Relaxed crystal structures

Li4AsCl (I41/amd), relaxed in r2SCAN:
{"group": "I4_1/amd", "origin": 1, "cell": {"a": 5.999, "c": 12.138}, "sites": [["As", "4a", 0, 0, 0], ["Cl", "4b", 0, 0, 0.5], ["Li", "16f", 0.2244, 0.25, 0.125]]}

Li5SiN3 (C2221), relaxed in r2SCAN:
{"group": "C222_1", "cell": {"a": 4.774, "b": 13.812, "c": 4.661}, "sites": [["N", "4a", 0.8061, 0, 0], ["N", "8c", 0.2242, 0.1532, 0.0441], ["Si", "4b", 0, 0.0817, 0.25], ["Li", "4b", 0, 0.2568, 0.25], ["Li", "4b", 0, 0.418, 0.25], ["Li", "4b", 0, 0.5785, 0.25], ["Li", "4b", 0, 0.7438, 0.25], ["Li", "4b", 0, 0.9058, 0.25]]}

Li4AsCl (I41/a), relaxed in r2SCAN:
{"group": "I4_1/a", "origin": 2, "cell": {"a": 6.065, "c": 12.368}, "sites": [["Li", "16f", 0.2016, 0.0668, 0.9666], ["As", "4a", 0, 0.25, 0.125], ["Cl", "4b", 0, 0.25, 0.625]]}

Li5SiN3 (C2/m), relaxed in r2SCAN:
{"group": "C2/m", "cell": {"a": 5.714, "b": 9.789, "c": 5.813, "beta": 106.96}, "sites": [["Si", "4i", 0.1329, 0, 0.8629], ["N", "4i", 0.1978, 0, 0.19], ["N", "8j", 0.2372, 0.1475, 0.7575], ["Li", "8j", 0.1182, 0.3226, 0.8767], ["Li", "4i", 0.4082, 0, 0.6417], ["Li", "8j", 0.365, 0.3297, 0.6182]]}

Li5TiN3 (C2/m), relaxed in r2SCAN:
{"group": "C2/m", "cell": {"a": 5.95, "b": 10.192, "c": 6.006, "beta": 109.39}, "sites": [["Ti", "4i", 0.1409, 0, 0.8632], ["N", "4i", 0.2139, 0, 0.2142], ["N", "8j", 0.2456, 0.1531, 0.7511], ["Li", "8j", 0.1112, 0.3185, 0.8652], ["Li", "4i", 0.3997, 0, 0.6234], ["Li", "8j", 0.3595, 0.3298, 0.6114]]}
